Relaxed structures from a DFT study of interstitial He at the single Shockley stacking fault (3,1) on (0001) in SiC (P63mc); 4H polytype

They can include metastable forms, forms that only their symmetry keeps from distorting, and reference structures, such as a clean host or a free molecule. Many lattices were held, and may come from another functional. Learned potentials proposed many of the starting structures, and made any amorphous part.

A periodic cell with the fault and a point defect at one site (144 C, 1 He and 144 Si atoms), relaxed in r2SCAN:
289
Lattice="9.2277 -5.3276 0 0 10.6552 0 -1.538 -0.8879 30.2142" pbc="T T T"
Si 7.682 -2.663 0
Si 6.152 0 -0.003
Si 9.223 0.006 0
Si 7.696 2.664 0
Si 3.076 5.329 -0.003
Si 6.156 5.333 0
Si 9.226 5.327 -0.002
Si 1.535 7.985 0
Si 4.616 7.985 0
He 3.076 1.776 0.841
C 4.615 -2.667 1.895
C 7.686 -2.663 1.895
C -0.005 -0.003 1.894
C 3.076 -0.029 1.901
C 6.157 -0.003 1.893
C 1.512 2.679 1.901
C 4.639 2.678 1.901
C 7.693 2.665 1.894
C -0.002 5.33 1.895
C 3.077 5.333 1.893
C 6.155 5.33 1.894
C 1.537 7.988 1.894
Si 7.69 -4.438 2.518
Si 3.076 -1.788 2.527
Si 6.15 -1.777 2.518
Si 1.528 0.882 2.524
Si 4.624 0.882 2.524
Si 7.69 0.889 2.518
Si -0.01 3.558 2.527
Si 3.076 3.564 2.523
Si 6.162 3.558 2.527
Si 1.537 6.215 2.518
Si 4.616 6.215 2.519
Si 0.001 8.878 2.518
C 7.691 -4.439 4.407
C 3.076 -1.781 4.412
C 6.151 -1.776 4.407
C 1.538 0.887 4.409
C 4.615 0.887 4.409
C 7.69 0.889 4.407
C -0.004 3.554 4.413
C 3.076 3.553 4.408
C 6.157 3.554 4.413
C 1.538 6.215 4.407
C 4.615 6.215 4.407
C 0.001 8.879 4.407
Si 6.153 -3.552 5.038
Si 1.539 -0.89 5.039
Si 4.613 -0.89 5.039
Si 7.687 -0.887 5.04
Si -0.001 1.777 5.039
Si 3.076 1.776 5.036
Si 6.153 1.777 5.039
Si 1.536 4.44 5.039
Si 4.616 4.44 5.039
Si 7.693 4.441 5.04
Si 0.001 7.103 5.038
Si 3.076 7.1 5.041
C 6.153 -3.552 6.932
C 1.539 -0.889 6.932
C 4.614 -0.888 6.932
C 7.689 -0.887 6.933
C 0.001 1.776 6.932
C 3.076 1.776 6.93
C 6.152 1.776 6.932
C 1.538 4.439 6.932
C 4.615 4.439 6.932
C 7.691 4.44 6.933
C 0.001 7.103 6.932
C 3.077 7.102 6.933
Si 7.691 -4.44 7.556
Si 3.077 -1.777 7.556
Si 6.152 -1.776 7.556
Si 1.539 0.887 7.555
Si 4.614 0.888 7.555
Si 7.69 0.888 7.556
Si 0 3.552 7.555
Si 3.077 3.551 7.555
Si 6.153 3.552 7.556
Si 1.539 6.215 7.556
Si 4.615 6.215 7.556
Si 0.001 8.879 7.556
C 7.691 -4.44 9.443
C 3.077 -1.776 9.443
C 6.153 -1.776 9.443
C 1.539 0.888 9.442
C 4.615 0.888 9.442
C 7.691 0.888 9.443
C 0.001 3.552 9.442
C 3.077 3.551 9.442
C 6.153 3.552 9.443
C 1.539 6.215 9.443
C 4.615 6.215 9.443
C 0.001 8.879 9.443
Si 4.615 -2.664 10.073
Si 7.691 -2.664 10.073
Si 0.001 0 10.073
Si 3.077 0 10.072
Si 6.153 0 10.073
Si 1.539 2.664 10.073
Si 4.615 2.664 10.073
Si 7.691 2.664 10.073
Si 0.001 5.327 10.073
Si 3.077 5.327 10.073
Si 6.153 5.327 10.073
Si 1.539 7.991 10.073
C 4.615 -2.664 11.966
C 7.691 -2.664 11.966
C 0.001 0 11.966
C 3.077 0 11.966
C 6.153 0 11.966
C 1.539 2.664 11.966
C 4.615 2.664 11.966
C 7.691 2.664 11.966
C 0.001 5.327 11.966
C 3.077 5.328 11.966
C 6.153 5.328 11.966
C 1.539 7.992 11.966
Si 7.691 -4.44 12.589
Si 3.077 -1.776 12.59
Si 6.153 -1.776 12.589
Si 1.539 0.888 12.589
Si 4.615 0.888 12.59
Si 7.691 0.888 12.59
Si 0.001 3.552 12.59
Si 3.077 3.552 12.589
Si 6.153 3.552 12.589
Si 1.539 6.216 12.589
Si 4.615 6.215 12.59
Si 0.001 8.879 12.59
C 7.691 -4.439 14.477
C 3.077 -1.776 14.477
C 6.153 -1.776 14.477
C 1.539 0.888 14.477
C 4.615 0.888 14.477
C 7.691 0.888 14.477
C 0.002 3.552 14.478
C 3.077 3.552 14.477
C 6.153 3.552 14.477
C 1.539 6.216 14.477
C 4.615 6.216 14.478
C 0.001 8.88 14.478
Si 6.153 -3.552 15.103
Si 1.539 -0.888 15.103
Si 4.615 -0.888 15.103
Si 7.691 -0.888 15.103
Si 0.001 1.776 15.103
Si 3.077 1.776 15.103
Si 6.153 1.776 15.102
Si 1.539 4.44 15.102
Si 4.615 4.44 15.103
Si 7.691 4.44 15.103
Si 0.001 7.104 15.103
Si 3.077 7.104 15.103
C 6.153 -3.551 16.991
C 1.539 -0.887 16.991
C 4.615 -0.888 16.99
C 7.691 -0.888 16.99
C 0.001 1.776 16.991
C 3.077 1.776 16.991
C 6.153 1.776 16.99
C 1.539 4.44 16.99
C 4.615 4.44 16.99
C 7.691 4.44 16.99
C 0.001 7.104 16.991
C 3.077 7.104 16.99
Si 4.615 -2.663 17.62
Si 7.691 -2.663 17.62
Si 0.001 0.001 17.621
Si 3.077 0 17.621
Si 6.153 0 17.62
Si 1.539 2.665 17.621
Si 4.615 2.664 17.62
Si 7.691 2.665 17.62
Si 0.001 5.328 17.62
Si 3.077 5.328 17.62
Si 6.153 5.328 17.621
Si 1.539 7.992 17.621
C 4.614 -2.663 19.513
C 7.69 -2.663 19.513
C 0.001 0.001 19.513
C 3.077 0.001 19.513
C 6.152 0 19.513
C 1.539 2.665 19.513
C 4.614 2.664 19.513
C 7.69 2.665 19.513
C 0.001 5.328 19.513
C 3.077 5.328 19.513
C 6.152 5.328 19.513
C 1.538 7.992 19.513
Si 6.152 -3.551 20.142
Si 1.538 -0.887 20.142
Si 4.614 -0.887 20.142
Si 7.69 -0.887 20.142
Si 0.001 1.777 20.142
Si 3.076 1.777 20.142
Si 6.152 1.776 20.142
Si 1.539 4.44 20.142
Si 4.614 4.44 20.142
Si 7.691 4.44 20.142
Si 0.001 7.104 20.142
Si 3.076 7.104 20.142
C 6.151 -3.551 22.035
C 1.537 -0.888 22.035
C 4.613 -0.887 22.035
C 7.689 -0.888 22.035
C -0.001 1.776 22.035
C 3.075 1.776 22.035
C 6.151 1.776 22.035
C 1.538 4.44 22.035
C 4.614 4.44 22.035
C 7.689 4.44 22.035
C 0 7.104 22.035
C 3.076 7.104 22.035
Si 4.613 -2.664 22.658
Si 7.689 -2.663 22.659
Si -0.001 0 22.659
Si 3.075 0 22.659
Si 6.151 0 22.658
Si 1.537 2.664 22.659
Si 4.613 2.664 22.659
Si 7.69 2.664 22.658
Si -0.001 5.328 22.659
Si 3.076 5.328 22.658
Si 6.151 5.328 22.659
Si 1.538 7.991 22.659
C 4.612 -2.664 24.545
C 7.687 -2.663 24.546
C -0.001 0 24.547
C 3.074 0 24.546
C 6.15 0.001 24.545
C 1.536 2.664 24.547
C 4.613 2.664 24.546
C 7.689 2.663 24.545
C -0.002 5.327 24.545
C 3.075 5.327 24.545
C 6.151 5.328 24.545
C 1.537 7.99 24.546
Si 7.688 -4.439 25.176
Si 3.074 -1.776 25.176
Si 6.149 -1.775 25.175
Si 1.537 0.888 25.179
Si 4.613 0.888 25.176
Si 7.689 0.888 25.176
Si -0.002 3.552 25.176
Si 3.075 3.551 25.176
Si 6.152 3.552 25.175
Si 1.537 6.213 25.175
Si 4.613 6.215 25.176
Si -0.001 8.879 25.176
C 7.688 -4.439 27.069
C 3.074 -1.777 27.069
C 6.147 -1.774 27.067
C 1.537 0.888 27.073
C 4.614 0.889 27.069
C 7.689 0.888 27.07
C -0.002 3.552 27.069
C 3.077 3.552 27.069
C 6.155 3.554 27.067
C 1.537 6.211 27.067
C 4.613 6.215 27.07
C 0 8.878 27.069
Si 4.611 -2.664 27.694
Si 7.684 -2.661 27.686
Si -0.002 -0.001 27.696
Si 3.077 -0.001 27.696
Si 6.15 0.001 27.694
Si 1.537 2.666 27.696
Si 4.618 2.667 27.687
Si 7.691 2.663 27.694
Si -0.002 5.326 27.694
Si 3.076 5.326 27.694
Si 6.152 5.329 27.694
Si 1.537 7.985 27.686
C 4.61 -2.665 29.582
C 7.67 -2.652 29.572
C -0.006 -0.004 29.581
C 3.08 -0.003 29.58
C 6.151 0.003 29.582
C 1.537 2.67 29.581
C 4.633 2.675 29.573
C 7.692 2.662 29.582
C -0.003 5.325 29.582
C 3.078 5.325 29.582
C 6.152 5.331 29.582
C 1.538 7.969 29.572
Si 1.537 -0.933 30.198
Si -0.039 1.797 30.197
Si 3.114 1.798 30.198

A periodic cell with the fault and a point defect at one site (144 C, 1 He and 144 Si atoms), relaxed in r2SCAN:
289
Lattice="9.2277 -5.3276 0 0 10.6552 0 -1.538 -0.8879 30.2142" pbc="T T T"
C 4.618 -2.661 1.891
C 7.691 -2.668 1.891
C -0.023 -0.014 1.882
C 3.077 -0.013 1.882
C 6.176 -0.014 1.882
C 1.528 2.67 1.882
C 4.626 2.67 1.882
C 7.69 2.659 1.891
C 0.005 5.328 1.891
C 6.149 5.329 1.89
C 3.077 5.355 1.882
C 1.536 7.994 1.89
Si 7.682 -4.441 2.517
Si 3.076 -1.777 2.515
Si 6.158 -1.783 2.517
Si 1.492 0.861 2.497
Si 4.661 0.861 2.497
Si 7.7 0.887 2.517
Si 0 3.551 2.515
Si 3.077 3.605 2.497
Si 6.153 3.552 2.515
Si 1.535 6.223 2.517
Si 4.619 6.224 2.517
Si -0.005 8.872 2.517
He 3.077 1.777 3.153
C 7.688 -4.442 4.405
C 3.076 -1.775 4.406
C 6.155 -1.779 4.405
C 1.526 0.88 4.415
C 4.628 0.88 4.415
C 7.694 0.886 4.405
C 0.002 3.551 4.406
C 3.077 3.566 4.416
C 6.152 3.551 4.406
C 1.538 6.219 4.405
C 4.616 6.218 4.405
C -0.002 8.876 4.405
Si 6.153 -3.552 5.036
Si 1.534 -0.89 5.04
Si 4.618 -0.89 5.039
Si 7.693 -0.89 5.036
Si -0.002 1.772 5.04
Si 6.156 1.773 5.039
Si 1.539 4.444 5.039
Si 4.614 4.443 5.039
Si 7.689 4.438 5.036
Si 0.001 7.103 5.037
Si 3.077 7.105 5.036
Si 3.077 1.775 5.095
C 6.152 -3.552 6.931
C 1.538 -0.891 6.935
C 4.614 -0.89 6.935
C 7.69 -0.889 6.931
C -0.001 1.775 6.935
C 6.153 1.775 6.935
C 1.537 4.439 6.935
C 4.615 4.439 6.935
C 7.69 4.439 6.931
C 0 7.102 6.931
C 3.076 7.102 6.931
C 3.076 1.775 6.959
Si 7.689 -4.441 7.556
Si 3.076 -1.778 7.557
Si 6.152 -1.777 7.556
Si 1.533 0.883 7.564
Si 4.619 0.884 7.564
Si 7.691 0.887 7.556
Si -0.001 3.551 7.557
Si 3.076 3.557 7.564
Si 6.153 3.551 7.557
Si 1.538 6.215 7.556
Si 4.614 6.215 7.556
Si -0.001 8.878 7.556
C 7.689 -4.441 9.444
C 3.076 -1.777 9.444
C 6.152 -1.777 9.444
C 1.536 0.886 9.448
C 4.615 0.886 9.448
C 7.69 0.886 9.444
C -0.001 3.551 9.444
C 3.075 3.553 9.448
C 6.151 3.551 9.444
C 1.538 6.215 9.444
C 4.613 6.215 9.444
C -0.001 8.878 9.444
Si 4.614 -2.665 10.074
Si 7.69 -2.665 10.074
Si -0.002 -0.002 10.076
Si 3.076 -0.002 10.076
Si 6.153 -0.002 10.076
Si 1.537 2.663 10.076
Si 4.614 2.663 10.076
Si 7.689 2.662 10.074
Si 0 5.327 10.074
Si 3.075 5.328 10.076
Si 6.151 5.327 10.074
Si 1.537 7.991 10.074
C 4.614 -2.664 11.968
C 7.689 -2.665 11.967
C -0.001 -0.001 11.968
C 3.076 -0.001 11.968
C 6.152 -0.001 11.968
C 1.537 2.663 11.968
C 4.614 2.663 11.968
C 7.69 2.663 11.968
C 0 5.327 11.968
C 3.075 5.328 11.968
C 6.151 5.327 11.968
C 1.537 7.991 11.967
Si 7.689 -4.441 12.591
Si 3.075 -1.777 12.591
Si 6.152 -1.777 12.591
Si 1.537 0.887 12.591
Si 4.614 0.887 12.591
Si 7.69 0.887 12.591
Si -0.001 3.551 12.591
Si 3.076 3.551 12.591
Si 6.152 3.551 12.591
Si 1.537 6.215 12.591
Si 4.613 6.215 12.591
Si 0 8.878 12.592
C 7.689 -4.44 14.479
C 3.076 -1.776 14.479
C 6.151 -1.777 14.479
C 1.538 0.888 14.479
C 4.614 0.887 14.479
C 7.69 0.887 14.478
C 0 3.551 14.479
C 3.075 3.551 14.479
C 6.152 3.551 14.479
C 1.537 6.215 14.479
C 4.613 6.215 14.479
C 0 8.879 14.479
Si 6.151 -3.552 15.104
Si 1.538 -0.888 15.104
Si 4.614 -0.889 15.104
Si 7.689 -0.888 15.104
Si -0.001 1.775 15.104
Si 3.076 1.776 15.104
Si 6.152 1.776 15.103
Si 1.538 4.439 15.104
Si 4.613 4.439 15.104
Si 7.689 4.439 15.104
Si -0.001 7.103 15.104
Si 3.075 7.103 15.104
C 6.151 -3.552 16.991
C 1.538 -0.888 16.992
C 4.614 -0.888 16.991
C 7.69 -0.888 16.991
C 0 1.776 16.992
C 3.076 1.776 16.991
C 6.152 1.776 16.991
C 1.538 4.44 16.991
C 4.614 4.44 16.991
C 7.69 4.44 16.991
C 0 7.104 16.991
C 3.076 7.103 16.991
Si 4.614 -2.664 17.621
Si 7.689 -2.664 17.621
Si 0 0 17.621
Si 3.076 0 17.621
Si 6.152 0 17.621
Si 1.538 2.664 17.621
Si 4.614 2.664 17.621
Si 7.69 2.664 17.621
Si 0 5.328 17.621
Si 3.076 5.328 17.621
Si 6.152 5.327 17.621
Si 1.538 7.992 17.621
C 4.614 -2.663 19.514
C 7.69 -2.663 19.514
C 0 0.001 19.513
C 3.076 0.001 19.514
C 6.152 0.001 19.513
C 1.538 2.664 19.514
C 4.614 2.664 19.513
C 7.69 2.664 19.514
C 0 5.328 19.513
C 3.076 5.328 19.514
C 6.152 5.328 19.513
C 1.538 7.992 19.513
Si 6.152 -3.551 20.142
Si 1.538 -0.887 20.142
Si 4.614 -0.887 20.142
Si 7.69 -0.887 20.142
Si 0 1.777 20.142
Si 3.076 1.777 20.142
Si 6.152 1.776 20.142
Si 1.538 4.44 20.142
Si 4.614 4.44 20.142
Si 7.69 4.44 20.142
Si 0 7.104 20.142
Si 3.076 7.104 20.142
C 6.152 -3.551 22.035
C 1.538 -0.887 22.035
C 4.614 -0.887 22.035
C 7.69 -0.887 22.035
C 0 1.776 22.035
C 3.076 1.777 22.035
C 6.152 1.777 22.035
C 1.538 4.44 22.035
C 4.614 4.44 22.035
C 7.69 4.44 22.035
C 0 7.104 22.035
C 3.076 7.104 22.035
Si 4.614 -2.663 22.658
Si 7.69 -2.663 22.659
Si 0 0.001 22.659
Si 3.076 0.001 22.659
Si 6.152 0.001 22.658
Si 1.538 2.664 22.659
Si 4.614 2.664 22.659
Si 7.69 2.664 22.658
Si 0 5.328 22.658
Si 3.076 5.328 22.658
Si 6.152 5.328 22.658
Si 1.538 7.992 22.658
C 4.613 -2.663 24.545
C 7.689 -2.664 24.545
C 0 0.001 24.546
C 3.075 0.001 24.546
C 6.151 0 24.545
C 1.537 2.664 24.546
C 4.613 2.664 24.546
C 7.69 2.664 24.545
C 0 5.328 24.545
C 3.076 5.328 24.545
C 6.152 5.328 24.545
C 1.538 7.992 24.545
Si 7.689 -4.439 25.176
Si 3.076 -1.775 25.176
Si 6.151 -1.775 25.175
Si 1.537 0.889 25.177
Si 4.613 0.888 25.176
Si 7.689 0.888 25.174
Si -0.001 3.552 25.176
Si 3.075 3.552 25.176
Si 6.152 3.552 25.175
Si 1.538 6.216 25.175
Si 4.614 6.216 25.174
Si 0 8.88 25.176
C 7.69 -4.439 27.069
C 3.076 -1.776 27.069
C 6.151 -1.775 27.067
C 1.538 0.889 27.071
C 4.614 0.889 27.069
C 7.69 0.888 27.067
C 0 3.552 27.069
C 3.076 3.552 27.069
C 6.153 3.553 27.067
C 1.538 6.215 27.067
C 4.614 6.216 27.067
C 0 8.88 27.069
Si 4.614 -2.664 27.69
Si 7.688 -2.663 27.691
Si -0.001 0 27.694
Si 3.076 0 27.693
Si 6.152 0.001 27.69
Si 1.538 2.665 27.694
Si 4.616 2.665 27.691
Si 7.69 2.663 27.69
Si 0 5.328 27.69
Si 3.077 5.328 27.69
Si 6.151 5.328 27.69
Si 1.538 7.99 27.691
C 4.615 -2.665 29.577
C 7.688 -2.662 29.576
C -0.001 0 29.582
C 3.078 -0.001 29.581
C 6.154 0 29.577
C 1.539 2.666 29.582
C 4.617 2.665 29.576
C 7.69 2.662 29.577
C 0 5.329 29.577
C 3.078 5.329 29.577
C 6.151 5.328 29.577
C 1.539 7.989 29.576
Si 3.077 -3.551 30.21
Si 6.153 -3.552 30.209
Si 1.539 -0.893 30.209
Si 4.62 -0.891 30.203
Si -0.004 1.779 30.21
Si 3.082 1.779 30.21
Si 6.152 1.775 30.21
Si -1.536 4.44 30.21
Si 1.539 4.447 30.203
Si 4.614 4.439 30.21
Si 7.685 4.437 30.203
Si 0.001 7.104 30.209
